Relaxed structures from a DFT study of a regular Si-N bond near the interface of Si2N2O on Si(001)

They can include metastable forms and reference structures, such as a clean host or a free molecule. Learned potentials proposed many of the starting structures, and made any amorphous part.

A reaction's end (H10N50O25Si161), relaxed in r2SCAN:
246
Lattice="11.5491 0 0 0 11.5491 0 -0.0578 0.2343 28.0609" pbc="T T T"
O 7.355 7.471 0.11
N 11.325 0.228 0.174
N 3.5 3.33 0.362
Si 9.49 3.908 0.723
Si 6.536 11.481 0.678
Si 1.381 0.33 0.897
Si 5.1 3.697 0.924
Si 5.891 7.625 0.872
Si 1.364 7.763 0.914
Si 9.699 0.095 0.989
Si 10.478 7.804 0.994
Si 2.074 4.02 1.144
Si 1.899 9.805 2.04
Si 5.815 1.808 2.106
Si 9.622 5.868 2.08
Si 5.962 9.641 2.1
Si 5.585 5.705 2.19
Si 9.525 2.06 2.252
Si 9.757 9.671 2.253
Si 1.672 2.083 2.414
Si 1.923 5.977 2.369
Si 7.645 5.812 3.447
Si 3.899 9.756 3.379
Si 3.808 1.917 3.485
Si 7.624 1.989 3.592
Si 11.474 5.773 3.599
Si 7.786 9.616 3.57
Si 0.094 9.747 3.615
Si 11.36 2.042 3.742
Si 3.827 5.927 3.693
Si 3.831 0.045 4.884
Si 3.835 3.88 4.87
Si 7.673 3.937 4.897
Si 7.684 7.703 4.912
Si 11.536 7.765 4.915
Si 3.869 7.896 4.915
Si 7.699 11.581 4.909
Si 11.514 0.075 5.01
Si 11.477 3.946 5.049
Si 5.745 3.938 6.25
Si 1.928 0.073 6.293
Si 5.76 0.062 6.255
Si 1.93 3.895 6.27
Si 9.543 3.936 6.336
Si 9.607 7.75 6.293
Si 1.926 7.786 6.27
Si 5.771 7.803 6.299
Si 9.58 11.597 6.331
Si 5.765 2.01 7.608
Si 1.942 5.829 7.61
Si 5.739 5.844 7.636
Si 1.925 1.998 7.65
Si 9.584 1.996 7.663
Si 9.59 5.843 7.685
Si 1.902 9.7 7.652
Si 5.767 9.725 7.662
Si 9.581 9.677 7.677
Si -0.017 2.003 8.993
Si 3.851 2.025 8.991
Si 7.662 2.008 9.012
Si 0.012 5.804 8.977
Si 3.826 5.822 9.011
Si 7.656 5.839 9.024
Si -0.017 9.694 9.014
Si 3.833 9.717 9.016
Si 7.666 9.723 9.048
Si 0.007 7.727 10.316
Si 3.83 7.759 10.33
Si -0.015 0.095 10.358
Si 3.842 0.128 10.362
Si 7.67 0.118 10.403
Si -0.002 3.904 10.393
Si 3.823 3.909 10.412
Si 7.672 3.907 10.407
Si 7.654 7.77 10.355
Si 9.621 7.733 11.637
Si 9.621 0.107 11.727
Si 1.916 0.166 11.715
Si 5.73 7.735 11.701
Si 1.918 7.765 11.687
Si 5.737 0.128 11.763
Si 1.897 3.906 11.807
Si 5.745 3.892 11.781
Si 9.619 3.897 11.763
Si 1.905 9.746 12.949
Si 5.7 9.682 12.986
Si 9.63 9.659 12.952
Si 5.762 5.826 13.104
Si 1.926 5.88 13.107
Si 9.587 5.864 13.06
Si 1.895 2.003 13.246
Si 5.739 2.016 13.232
Si 9.667 1.983 13.178
Si 7.671 9.549 14.209
Si 3.771 9.701 14.333
Si 0.005 9.827 14.285
Si 11.505 5.991 14.394
Si 7.742 1.943 14.525
Si 3.863 5.823 14.487
Si 7.687 5.786 14.468
Si -0.02 2.041 14.692
Si 3.808 2 14.664
Si 7.66 11.375 15.599
Si 3.779 7.811 15.716
Si 7.601 7.756 15.737
Si -0.015 7.998 15.672
Si 7.847 3.897 15.897
Si 0.02 4.188 15.856
Si 3.789 11.449 15.893
Si 11.439 11.495 15.948
Si 3.833 4.032 16.05
Si 9.561 8.226 16.912
Si 5.838 10.703 16.892
Si 1.86 7.863 17.086
Si 5.649 8.181 17.065
Si 5.93 3.691 17.216
Si 9.365 11.125 17.173
H 3.446 1.893 17.271
Si 9.754 4.422 17.323
Si 1.823 4.637 17.33
Si 1.816 11.104 17.281
H 3.88 2.149 17.819
O 9.292 1.013 18.012
N 1.694 6.299 18.034
N 1.911 9.44 17.99
N 9.104 9.594 18.058
N 6.115 2.205 18.258
H 10.082 3.352 18.29
O 5.312 7.269 18.434
O 1.53 3.487 18.494
Si 9.772 6.584 18.465
N 6.317 4.704 18.628
Si 6.158 0.501 18.727
N 1.891 0.629 18.659
N 8.261 7.155 19.093
Si 1.714 2.193 19.449
Si 5.498 5.979 19.427
Si 8.85 1.465 19.494
Si 6.649 3.274 19.509
Si 8.3 8.85 19.482
N 11.021 7.044 19.649
N 4.854 11.215 19.605
Si 3.303 0.324 19.743
Si 1.115 6.55 19.685
Si 1.657 9.444 19.694
N 7.498 0.481 19.879
H 7.914 6.673 19.918
O 6.815 9.386 19.934
N 3.352 2.026 20.022
N 8.245 3.024 19.981
N 4.108 5.126 20.002
O 0.08 9.653 20.037
N 2.106 7.901 20.347
O 10.119 1.172 20.458
N 2.532 10.597 20.631
Si 4.113 3.4 20.683
Si 10.846 8.399 20.729
Si 5.508 10.009 20.749
O 5.709 3.112 20.842
N 1.335 5.308 20.786
O 6.267 6.473 20.835
N 9.227 8.787 20.949
N 0.793 2.495 20.952
Si 2.996 5.469 21.245
N 4.726 8.587 21.438
Si 7.489 0.335 21.596
Si 10.835 2.071 21.608
Si 8.424 3.267 21.699
O 10.034 3.499 21.811
Si 1.334 3.905 21.797
Si 3.074 8.125 21.816
N 3.052 3.879 21.888
N 6.021 11.133 21.99
H 7.675 4.436 22.139
Si 5.906 7.449 22.113
O -0.024 8.192 22.195
Si 2.416 10.763 22.301
N 8.709 10.976 22.343
N 8.03 1.768 22.498
N 3.052 6.576 22.522
Si 8.681 9.292 22.489
O 3.605 11.719 22.741
N 7.164 8.476 22.752
O 1.066 11.416 22.849
N 2.59 9.245 23.006
Si 5.129 0.318 23.225
N 10.745 1.419 23.227
Si 9.129 0.712 23.418
N 5.161 2.031 23.383
H 6.041 2.528 23.424
N 0.801 4.26 23.446
N 5.377 6.384 23.472
H 6.779 8.818 23.634
Si 11.095 8.073 23.756
Si 0.807 1.079 23.898
O 7.941 6.061 23.87
N 10.527 6.496 23.944
N 9.73 9.124 23.922
N 2.193 2.12 23.965
Si 3.77 5.969 23.997
Si 3.868 2.601 24.305
Si 11.31 5.099 24.432
N 3.491 4.31 24.45
Si 6.521 5.963 24.618
Si 1.884 3.673 24.677
Si 2.192 9.354 24.66
Si 9.203 5.94 24.828
N 5.406 11.349 24.821
N 0.87 8.217 24.861
N 8.513 11.562 24.912
N 9.865 4.349 25.021
H 1.783 10.694 24.956
H 5.222 10.402 25.125
O 6.546 4.46 25.227
Si 9.2 10.031 25.289
N 3.203 6.785 25.413
O 0.562 0.709 25.461
O 6.429 7.104 25.785
O 3.452 9.297 25.754
N 0.663 5.531 25.882
Si 1.506 6.98 25.884
N 4.121 2.068 25.973
Si 5.41 0.965 26.077
N 6.854 1.949 26.15
O 8.071 9.186 26.115
O 8.913 6.68 26.248
N 9.786 1.735 26.329
N 1.626 3.236 26.343
O 10.407 10.487 26.291
Si 8.25 0.977 26.375
Si 9.755 3.43 26.45
Si 10.972 0.475 26.55
Si 6.869 3.617 26.602
Si 7.696 7.699 26.611
Si 3.549 7.939 26.659
Si 2.937 2.429 27.15
Si 0.791 4.417 27.265
N 8.362 3.879 27.37
N 1.988 7.665 27.401
O 5.441 11.648 27.465
O 5.775 4.236 27.579
H 10.021 8.181 27.642
N 10.781 3.978 27.7
O 4.715 8.017 27.74
O 2.405 1.008 27.793
N 8.137 0.283 28.01

A reaction's end (H10N50O25Si161), relaxed in r2SCAN:
246
Lattice="11.5491 0 0 0 11.5491 0 -0.0578 0.2343 28.0609" pbc="T T T"
O 7.354 7.472 0.109
N 11.323 0.229 0.173
N 3.499 3.331 0.361
Si 9.489 3.91 0.722
Si 6.535 11.482 0.677
Si 1.379 0.331 0.896
Si 5.098 3.698 0.923
Si 5.89 7.626 0.871
Si 1.363 7.765 0.913
Si 9.697 0.097 0.988
Si 10.476 7.806 0.993
Si 2.073 4.021 1.143
Si 1.898 9.807 2.039
Si 5.814 1.81 2.105
Si 9.621 5.869 2.079
Si 5.961 9.642 2.099
Si 5.584 5.707 2.189
Si 9.524 2.062 2.251
Si 9.756 9.673 2.252
Si 1.671 2.085 2.413
Si 1.922 5.979 2.368
Si 7.644 5.814 3.446
Si 3.898 9.758 3.378
Si 3.807 1.918 3.484
Si 7.623 1.99 3.591
Si 11.472 5.775 3.598
Si 7.785 9.618 3.569
Si 0.093 9.748 3.615
Si 11.359 2.044 3.741
Si 3.826 5.929 3.692
Si 3.83 0.047 4.883
Si 3.834 3.882 4.869
Si 7.672 3.938 4.896
Si 7.682 7.704 4.91
Si 11.535 7.766 4.914
Si 3.868 7.898 4.914
Si 7.698 11.582 4.908
Si 11.513 0.077 5.009
Si 11.476 3.948 5.048
Si 5.745 3.94 6.248
Si 1.927 0.075 6.292
Si 5.759 0.063 6.254
Si 1.929 3.897 6.269
Si 9.542 3.938 6.335
Si 1.925 7.788 6.269
Si 5.77 7.805 6.298
Si 9.606 7.752 6.291
Si 9.579 11.599 6.33
Si 1.924 2 7.649
Si 5.764 2.012 7.607
Si 1.941 5.831 7.609
Si 5.738 5.845 7.635
Si 9.583 1.998 7.662
Si 9.589 5.845 7.684
Si 1.901 9.702 7.651
Si 5.766 9.727 7.661
Si 9.58 9.679 7.676
Si -0.018 2.005 8.992
Si 3.85 2.027 8.99
Si 7.661 2.01 9.011
Si 0.012 5.806 8.976
Si 3.825 5.824 9.01
Si 7.655 5.84 9.023
Si -0.018 9.695 9.013
Si 3.832 9.719 9.015
Si 7.665 9.725 9.047
Si 0.006 7.728 10.314
Si 3.829 7.761 10.329
Si -0.016 0.097 10.357
Si 3.841 0.13 10.361
Si 7.668 0.12 10.402
Si -0.003 3.906 10.391
Si 3.822 3.911 10.411
Si 7.671 3.909 10.406
Si 7.653 7.772 10.354
Si 9.62 7.735 11.636
Si 9.62 0.109 11.726
Si 1.915 0.168 11.714
Si 5.729 7.737 11.7
Si 1.917 7.766 11.685
Si 5.736 0.13 11.762
Si 1.896 3.908 11.805
Si 5.744 3.893 11.78
Si 9.618 3.898 11.762
Si 1.904 9.748 12.948
Si 5.699 9.684 12.985
Si 9.629 9.661 12.95
Si 5.761 5.828 13.103
Si 1.925 5.882 13.106
Si 9.586 5.865 13.059
Si 1.894 2.005 13.245
Si 5.737 2.018 13.231
Si 9.666 1.985 13.178
Si 7.67 9.551 14.208
Si 3.77 9.703 14.332
Si 0.005 9.829 14.284
Si 11.504 5.993 14.393
Si 7.741 1.944 14.524
Si 3.862 5.825 14.486
Si 7.686 5.788 14.466
Si -0.021 2.042 14.691
Si 3.807 2.001 14.663
Si 7.658 11.376 15.598
Si 3.778 7.812 15.715
Si 7.6 7.757 15.736
Si -0.016 7.999 15.67
Si 7.845 3.899 15.896
Si 0.019 4.189 15.855
Si 3.788 11.45 15.892
Si 11.438 11.497 15.947
Si 3.832 4.033 16.049
Si 9.56 8.227 16.91
Si 5.837 10.704 16.891
Si 1.859 7.864 17.085
Si 5.648 8.182 17.064
Si 5.928 3.692 17.215
Si 9.364 11.126 17.172
H 3.446 1.895 17.268
Si 9.752 4.423 17.322
Si 1.821 4.638 17.329
Si 1.816 11.105 17.279
H 3.877 2.149 17.817
O 9.291 1.014 18.01
N 1.693 6.3 18.032
N 1.909 9.441 17.988
N 9.103 9.595 18.057
N 6.114 2.206 18.257
H 10.08 3.353 18.289
O 5.311 7.27 18.433
O 1.528 3.489 18.493
Si 9.77 6.585 18.464
N 6.316 4.705 18.627
Si 6.157 0.502 18.725
N 1.89 0.63 18.658
N 8.259 7.156 19.093
Si 1.712 2.194 19.448
Si 5.497 5.979 19.426
Si 8.848 1.466 19.493
Si 6.648 3.274 19.507
Si 8.299 8.851 19.481
N 11.02 7.045 19.647
N 4.852 11.216 19.604
Si 3.302 0.325 19.742
Si 1.113 6.551 19.684
Si 1.655 9.446 19.693
N 7.497 0.482 19.878
H 7.913 6.674 19.917
O 6.814 9.387 19.932
N 3.351 2.027 20.02
N 8.244 3.025 19.979
N 4.106 5.127 20.001
O 0.078 9.654 20.035
N 2.104 7.902 20.345
O 10.118 1.173 20.457
N 2.531 10.598 20.63
Si 4.112 3.401 20.682
Si 10.845 8.4 20.727
Si 5.506 10.01 20.748
O 5.707 3.113 20.84
N 1.334 5.309 20.785
O 6.266 6.474 20.834
N 9.226 8.788 20.948
N 0.791 2.496 20.951
Si 2.995 5.47 21.244
N 4.724 8.588 21.437
Si 7.488 0.336 21.595
Si 10.833 2.072 21.607
Si 8.422 3.268 21.697
O 10.033 3.5 21.81
Si 1.333 3.906 21.796
Si 3.073 8.126 21.814
N 3.051 3.88 21.887
N 6.02 11.134 21.989
H 7.674 4.436 22.138
Si 5.905 7.45 22.112
O -0.026 8.193 22.194
Si 2.415 10.764 22.3
N 8.707 10.977 22.342
N 8.029 1.769 22.497
N 3.05 6.577 22.521
Si 8.68 9.293 22.487
O 3.603 11.72 22.739
N 7.163 8.477 22.751
O 1.065 11.417 22.848
N 2.589 9.246 23.005
Si 5.127 0.319 23.223
N 10.744 1.42 23.226
Si 9.128 0.714 23.417
N 5.16 2.033 23.382
H 6.04 2.529 23.423
N 0.799 4.261 23.444
N 5.376 6.385 23.47
H 6.777 8.819 23.633
Si 11.094 8.074 23.755
Si 0.805 1.08 23.896
O 7.94 6.062 23.869
N 10.525 6.497 23.943
N 9.728 9.126 23.921
N 2.191 2.121 23.964
Si 3.769 5.97 23.996
Si 3.866 2.602 24.304
N 3.489 4.311 24.449
Si 11.309 5.1 24.431
Si 6.52 5.964 24.617
Si 1.883 3.674 24.676
Si 2.191 9.355 24.659
Si 9.202 5.941 24.827
N 5.404 11.351 24.819
N 0.869 8.218 24.86
N 8.512 11.563 24.911
N 9.864 4.35 25.02
H 1.782 10.696 24.954
H 5.221 10.403 25.124
O 6.545 4.461 25.226
Si 9.199 10.033 25.288
N 3.202 6.786 25.412
O 0.561 0.71 25.459
O 6.428 7.105 25.784
O 3.451 9.298 25.754
N 0.663 5.531 25.881
Si 1.505 6.981 25.883
N 4.12 2.07 25.972
Si 5.409 0.966 26.076
N 6.853 1.95 26.149
O 8.069 9.187 26.114
O 8.911 6.681 26.247
N 9.785 1.736 26.328
N 1.624 3.237 26.342
O 10.405 10.488 26.29
Si 8.249 0.978 26.374
Si 9.753 3.431 26.449
Si 10.97 0.476 26.549
Si 6.867 3.618 26.601
Si 7.694 7.7 26.61
Si 3.548 7.94 26.658
Si 2.936 2.43 27.149
Si 0.789 4.418 27.264
N 8.361 3.88 27.368
N 1.987 7.665 27.399
O 5.44 11.649 27.464
O 5.774 4.237 27.578
H 10.019 8.183 27.641
N 10.78 3.98 27.699
O 4.713 8.018 27.738
O 2.404 1.009 27.792
N 8.136 0.284 28.009

A reaction's end (H10N50O25Si161), relaxed in r2SCAN:
246
Lattice="11.5491 0 0 0 11.5491 0 -0.0578 0.2343 28.0609" pbc="T T T"
O 7.363 7.466 0.111
N 11.329 0.235 0.162
N 3.503 3.322 0.348
Si 9.496 3.909 0.705
Si 6.539 11.485 0.677
Si 1.382 0.328 0.889
Si 5.099 3.692 0.918
Si 5.894 7.622 0.864
Si 1.362 7.756 0.912
Si 9.703 0.097 0.978
Si 10.477 7.804 0.993
Si 2.075 4.015 1.125
Si 1.899 9.802 2.034
Si 5.816 1.809 2.11
Si 9.622 5.864 2.074
Si 5.963 9.639 2.094
Si 9.527 2.062 2.242
Si 5.583 5.703 2.184
Si 9.758 9.674 2.247
Si 1.674 2.083 2.406
Si 1.92 5.968 2.363
Si 7.643 5.81 3.443
Si 3.899 9.755 3.373
Si 3.807 1.916 3.484
Si 7.628 1.99 3.589
Si 11.471 5.77 3.596
Si 7.787 9.617 3.566
Si 0.094 9.746 3.613
Si 11.361 2.041 3.736
Si 3.825 5.925 3.687
Si 3.829 0.042 4.882
Si 3.834 3.88 4.867
Si 7.671 3.937 4.895
Si 7.682 7.703 4.909
Si 11.533 7.763 4.913
Si 3.865 7.895 4.911
Si 7.699 11.581 4.908
Si 11.512 0.075 5.008
Si 11.475 3.944 5.046
Si 5.743 3.937 6.248
Si 1.926 0.072 6.292
Si 5.757 0.06 6.255
Si 1.928 3.897 6.266
Si 9.541 3.936 6.335
Si 9.603 7.749 6.295
Si 1.923 7.788 6.27
Si 5.768 7.802 6.297
Si 9.578 11.596 6.332
Si 1.924 2.001 7.645
Si 5.761 2.01 7.608
Si 1.94 5.829 7.608
Si 5.734 5.842 7.636
Si 9.58 1.996 7.664
Si 9.586 5.84 7.687
Si 1.897 9.7 7.656
Si 5.762 9.723 7.665
Si 9.576 9.676 7.683
Si -0.016 2.009 8.988
Si 3.845 2.027 8.992
Si 7.656 2.007 9.013
Si 0.011 5.805 8.977
Si 3.821 5.821 9.014
Si 7.649 5.833 9.027
Si 3.827 9.716 9.022
Si 11.527 9.695 9.022
Si 7.659 9.72 9.057
Si 0.003 7.723 10.321
Si 3.822 7.755 10.337
Si -0.016 0.107 10.357
Si 3.833 0.132 10.366
Si 7.659 0.121 10.408
Si -0.002 3.905 10.393
Si 3.816 3.907 10.418
Si 7.661 3.902 10.413
Si 7.647 7.761 10.362
Si 9.617 7.723 11.642
Si 9.619 0.125 11.721
Si 1.909 0.169 11.724
Si 5.722 7.727 11.71
Si 1.911 7.759 11.698
Si 5.724 0.137 11.772
Si 1.892 3.904 11.817
Si 5.733 3.885 11.793
Si 9.617 3.897 11.758
Si 9.644 9.67 12.923
Si 1.9 9.745 12.953
Si 5.696 9.684 12.98
Si 5.749 5.818 13.119
Si 9.582 5.849 13.069
Si 1.921 5.873 13.126
Si 9.648 1.997 13.184
Si 1.88 2.002 13.263
Si 5.716 2.018 13.261
Si 7.691 9.596 14.167
Si 3.769 9.699 14.33
Si -0.003 9.809 14.287
Si 11.497 5.959 14.415
Si 7.727 1.983 14.542
Si 3.854 5.811 14.516
Si 7.68 5.786 14.474
Si 3.777 1.995 14.708
Si 11.507 2.021 14.698
Si 7.676 11.408 15.578
Si 3.8 7.813 15.729
Si 7.647 7.802 15.664
Si -0.017 7.973 15.672
Si -0.018 4.148 15.882
Si 3.776 11.447 15.893
Si 7.776 3.921 15.952
Si 11.419 11.475 15.95
Si 3.787 4.012 16.088
Si 9.562 8.228 16.919
Si 5.851 10.778 16.858
Si 5.733 8.307 16.963
Si 1.86 7.829 17.079
Si 1.81 11.055 17.242
Si 9.345 11.131 17.192
Si 5.839 3.733 17.291
Si 9.715 4.409 17.341
Si 1.784 4.549 17.361
O 9.256 1.025 18.019
N 1.689 6.253 18.038
N 1.88 9.402 17.982
N 9.086 9.588 18.067
N 6.028 2.247 18.316
H 10.055 3.353 18.32
O 5.581 7.466 18.371
O 1.598 3.369 18.522
Si 9.758 6.57 18.462
N 1.929 0.568 18.612
Si 6.119 0.527 18.738
N 6.223 4.771 18.7
H 3.449 6.061 19.048
N 8.27 7.128 19.139
H 4 3.707 19.285
Si 5.652 6.232 19.429
Si 8.807 1.513 19.494
Si 1.714 2.073 19.507
Si 8.302 8.837 19.503
Si 6.575 3.33 19.564
N 4.847 11.123 19.567
Si 1.082 6.544 19.689
N 10.993 7.017 19.657
Si 1.581 9.406 19.685
Si 3.268 11.692 19.729
N 7.464 0.514 19.88
N 4.03 6.013 19.886
N 8.189 3.068 19.99
H 8.062 6.681 20.03
O 6.841 9.395 19.967
O 0.003 9.65 19.998
N 3.208 1.691 20.33
N 2.005 7.9 20.365
O 10.087 1.242 20.453
Si 4.073 3.078 20.609
N 2.492 10.488 20.643
N 1.405 5.291 20.729
Si 10.828 8.384 20.738
Si 5.513 9.99 20.757
O 5.681 3.105 20.918
O 6.37 6.522 20.904
N 0.767 2.523 20.959
N 9.211 8.758 20.977
Si 3.07 5.528 21.184
N 4.716 8.591 21.463
Si 7.474 0.346 21.594
Si 10.806 2.131 21.616
Si 8.383 3.288 21.713
N 3.167 3.923 21.741
O 9.99 3.545 21.826
Si 1.409 3.916 21.753
Si 3.047 8.111 21.801
N 6.007 11.141 21.98
H 7.622 4.439 22.172
Si 5.91 7.486 22.164
O -0.034 8.203 22.199
Si 2.386 10.723 22.309
N 8.707 10.989 22.33
N 8.014 1.776 22.501
N 3.036 6.562 22.527
Si 8.675 9.306 22.504
N 7.146 8.529 22.804
O 1.044 11.423 22.818
O 3.591 11.614 22.82
N 2.54 9.203 23.009
Si 5.119 0.277 23.243
N 10.732 1.446 23.22
H 6.008 2.507 23.321
Si 9.123 0.723 23.41
N 5.143 1.988 23.376
N 0.837 4.287 23.395
N 5.373 6.401 23.486
H 6.744 8.939 23.648
Si 11.089 8.075 23.759
Si 0.798 1.089 23.867
N 2.189 2.135 23.915
O 7.939 6.067 23.869
N 10.524 6.495 23.922
N 9.732 9.134 23.926
Si 3.763 5.972 23.985
Si 3.866 2.591 24.288
N 3.498 4.301 24.408
Si 11.32 5.097 24.387
Si 1.89 3.683 24.649
Si 6.521 5.971 24.623
Si 2.174 9.339 24.662
Si 9.21 5.936 24.817
N 5.433 11.323 24.839
N 0.851 8.209 24.88
H 1.76 10.683 24.939
N 8.517 11.564 24.907
N 9.878 4.344 24.995
O 6.542 4.464 25.223
H 5.189 10.396 25.163
Si 9.206 10.037 25.292
O 0.565 0.723 25.436
N 3.201 6.773 25.415
N 0.673 5.511 25.848
O 6.439 7.105 25.796
O 3.434 9.29 25.758
Si 1.504 6.967 25.88
N 4.117 2.056 25.954
Si 5.417 0.964 26.071
N 6.857 1.95 26.143
O 8.088 9.188 26.129
O 8.927 6.677 26.239
N 9.789 1.738 26.32
N 1.635 3.229 26.317
O 10.418 10.496 26.286
Si 8.253 0.979 26.367
Si 9.761 3.433 26.43
Si 10.982 0.484 26.535
Si 6.872 3.618 26.592
Si 7.712 7.697 26.613
Si 3.544 7.928 26.658
Si 2.939 2.422 27.133
Si 0.797 4.407 27.239
N 8.37 3.886 27.349
N 1.985 7.644 27.402
O 5.435 11.666 27.473
O 5.783 4.229 27.579
H 10.021 8.182 27.641
N 10.787 3.98 27.682
O 4.715 8.015 27.734
O 2.404 1.005 27.783
N 8.139 0.286 28.003

A reaction's end (H10N50O25Si161), relaxed in HSE06:
246
Lattice="11.5491 0 0 0 11.5491 0 -0.0578 0.2343 28.0609" pbc="T T T"
O 7.341 7.485 0.099
N 11.325 0.226 0.168
N 3.505 3.323 0.371
Si 9.502 3.909 0.73
Si 6.543 11.496 0.678
Si 1.378 0.329 0.894
Si 5.099 3.692 0.941
Si 5.881 7.631 0.864
Si 1.36 7.758 0.912
Si 9.703 0.101 0.982
Si 10.474 7.804 1.012
Si 2.081 4.015 1.145
Si 1.892 9.803 2.04
Si 5.819 1.808 2.124
Si 9.623 5.866 2.094
Si 5.96 9.649 2.095
Si 5.583 5.711 2.193
Si 9.532 2.06 2.256
Si 9.756 9.68 2.256
Si 1.674 2.081 2.414
Si 1.922 5.975 2.37
Si 3.896 9.76 3.376
Si 3.808 1.915 3.489
Si 7.642 5.814 3.452
Si 7.632 1.992 3.6
Si 11.476 5.774 3.603
Si 7.783 9.62 3.569
Si 0.092 9.748 3.618
Si 11.363 2.043 3.747
Si 3.826 5.931 3.696
Si 3.829 0.045 4.887
Si 3.834 3.881 4.869
Si 7.673 3.941 4.902
Si 7.682 7.706 4.912
Si 11.534 7.766 4.915
Si 3.866 7.902 4.915
Si 7.7 11.582 4.911
Si 11.515 0.076 5.013
Si 11.479 3.947 5.053
Si 1.927 0.074 6.296
Si 5.759 0.063 6.255
Si 1.931 3.897 6.272
Si 5.744 3.939 6.25
Si 9.544 3.94 6.339
Si 1.924 7.79 6.27
Si 5.769 7.806 6.298
Si 9.605 7.752 6.293
Si 9.58 11.598 6.332
Si 5.763 2.012 7.609
Si 1.941 5.832 7.609
Si 5.737 5.846 7.635
Si 1.924 2 7.652
Si 9.582 1.998 7.664
Si 9.589 5.846 7.686
Si 1.9 9.702 7.654
Si 5.765 9.727 7.662
Si 9.579 9.678 7.678
Si -0.018 2.005 8.993
Si 3.85 2.027 8.992
Si 7.66 2.01 9.012
Si 0.012 5.806 8.977
Si 3.824 5.824 9.011
Si 7.653 5.841 9.024
Si -0.019 9.695 9.015
Si 3.831 9.72 9.016
Si 7.664 9.725 9.048
Si 0.005 7.728 10.315
Si 3.827 7.762 10.328
Si -0.017 0.097 10.358
Si 3.839 0.13 10.361
Si 7.667 0.12 10.402
Si -0.005 3.906 10.392
Si 3.819 3.911 10.411
Si 7.669 3.909 10.407
Si 7.65 7.772 10.355
Si 9.619 7.734 11.635
Si 9.618 0.109 11.726
Si 1.913 0.167 11.714
Si 5.726 7.739 11.7
Si 1.916 7.765 11.686
Si 5.734 0.131 11.762
Si 1.894 3.908 11.806
Si 5.741 3.894 11.78
Si 9.617 3.898 11.762
Si 1.904 9.747 12.947
Si 9.629 9.66 12.949
Si 5.696 9.685 12.986
Si 5.754 5.831 13.1
Si 1.923 5.881 13.106
Si 9.583 5.866 13.058
Si 1.89 2.002 13.244
Si 5.733 2.018 13.23
Si 9.664 1.985 13.176
Si 7.669 9.553 14.204
Si 3.768 9.701 14.333
Si 0.004 9.829 14.282
Si 11.5 5.994 14.392
Si 7.737 1.947 14.52
Si 3.858 5.821 14.488
Si 7.68 5.793 14.459
Si -0.024 2.04 14.69
Si 3.803 1.996 14.662
Si 7.655 11.377 15.594
Si 3.772 7.811 15.716
Si 7.598 7.762 15.73
Si -0.02 8.002 15.67
Si 7.834 3.905 15.887
Si 0.012 4.189 15.852
Si 3.786 11.446 15.894
Si 11.437 11.493 15.947
Si 3.825 4.023 16.048
Si 9.553 8.235 16.909
Si 5.836 10.698 16.89
Si 1.854 7.861 17.088
Si 5.647 8.178 17.058
Si 5.923 3.683 17.216
Si 9.361 11.126 17.168
H 3.447 1.893 17.254
Si 9.739 4.435 17.307
Si 1.815 4.635 17.328
Si 1.817 11.099 17.284
H 3.878 2.147 17.808
O 9.29 1.006 18.014
N 1.69 6.297 18.03
N 1.907 9.438 17.991
N 9.101 9.598 18.05
N 6.112 2.2 18.254
H 10.044 3.363 18.275
O 5.319 7.255 18.419
O 1.525 3.48 18.484
Si 9.769 6.594 18.459
N 6.31 4.693 18.625
Si 6.156 0.498 18.726
N 1.898 0.625 18.661
N 8.262 7.165 19.088
Si 1.716 2.193 19.446
Si 5.496 5.972 19.42
Si 8.845 1.461 19.493
Si 6.644 3.264 19.506
Si 8.302 8.858 19.475
N 11.021 7.043 19.641
N 4.855 11.216 19.604
Si 3.305 0.323 19.741
Si 1.114 6.549 19.681
Si 1.661 9.442 19.695
N 7.492 0.483 19.879
H 7.903 6.684 19.906
O 6.818 9.396 19.93
N 3.352 2.027 20.017
N 8.243 3.019 19.974
N 4.107 5.12 19.997
O 0.088 9.647 20.043
N 2.108 7.896 20.343
O 10.115 1.174 20.455
N 2.542 10.592 20.633
Si 4.112 3.403 20.675
Si 10.847 8.394 20.723
O 5.705 3.109 20.837
N 1.339 5.307 20.783
O 6.259 6.473 20.826
Si 5.513 10.015 20.75
N 0.792 2.497 20.946
N 9.231 8.796 20.939
Si 2.997 5.471 21.239
N 4.729 8.592 21.436
Si 7.488 0.337 21.595
Si 10.833 2.071 21.602
Si 8.425 3.26 21.689
O 10.032 3.495 21.802
Si 1.337 3.902 21.796
Si 3.079 8.129 21.806
N 3.053 3.881 21.884
N 6.02 11.139 21.992
H 7.677 4.428 22.133
Si 5.904 7.448 22.105
O -0.039 8.173 22.192
Si 2.421 10.761 22.303
N 8.703 10.976 22.344
N 8.034 1.765 22.492
N 3.067 6.578 22.51
Si 8.681 9.292 22.48
N 7.167 8.471 22.74
O 1.077 11.429 22.843
O 3.608 11.707 22.76
N 2.581 9.239 23
Si 5.131 0.321 23.233
N 10.747 1.417 23.217
Si 9.133 0.713 23.41
N 5.157 2.032 23.39
H 6.033 2.533 23.417
N 0.796 4.261 23.441
N 5.38 6.388 23.471
H 6.784 8.81 23.621
Si 11.086 8.067 23.752
Si 0.809 1.087 23.891
O 7.942 6.052 23.874
N 9.728 9.127 23.914
N 2.188 2.135 23.965
Si 3.772 5.974 23.99
N 10.521 6.495 23.96
Si 3.86 2.606 24.305
N 3.487 4.318 24.446
Si 11.307 5.096 24.431
Si 6.523 5.977 24.622
Si 1.881 3.689 24.682
Si 2.179 9.343 24.653
Si 9.199 5.937 24.839
N 5.416 11.359 24.829
N 0.863 8.204 24.854
H 1.749 10.679 24.941
N 8.524 11.574 24.911
N 9.868 4.353 25.032
H 5.205 10.421 25.14
O 6.546 4.488 25.259
Si 9.205 10.04 25.28
N 3.201 6.796 25.402
O 0.561 0.71 25.451
O 6.432 7.135 25.769
O 3.433 9.302 25.755
N 0.687 5.509 25.867
Si 1.507 6.973 25.874
N 4.122 2.077 25.972
Si 5.42 0.985 26.074
N 6.866 1.963 26.147
O 8.086 9.194 26.113
N 9.793 1.741 26.332
N 1.633 3.232 26.346
O 8.901 6.682 26.252
O 10.41 10.493 26.283
Si 8.258 0.985 26.375
Si 10.974 0.477 26.544
Si 9.762 3.433 26.46
Si 6.88 3.626 26.616
Si 7.695 7.714 26.606
Si 3.536 7.944 26.655
Si 2.941 2.428 27.153
Si 0.8 4.41 27.263
N 8.375 3.879 27.382
N 1.978 7.656 27.395
O 5.45 11.678 27.468
O 5.793 4.221 27.609
N 10.79 3.985 27.705
O 4.698 8.013 27.738
H 10.011 8.17 27.662
O 2.405 1.011 27.798
N 8.141 0.295 28.009
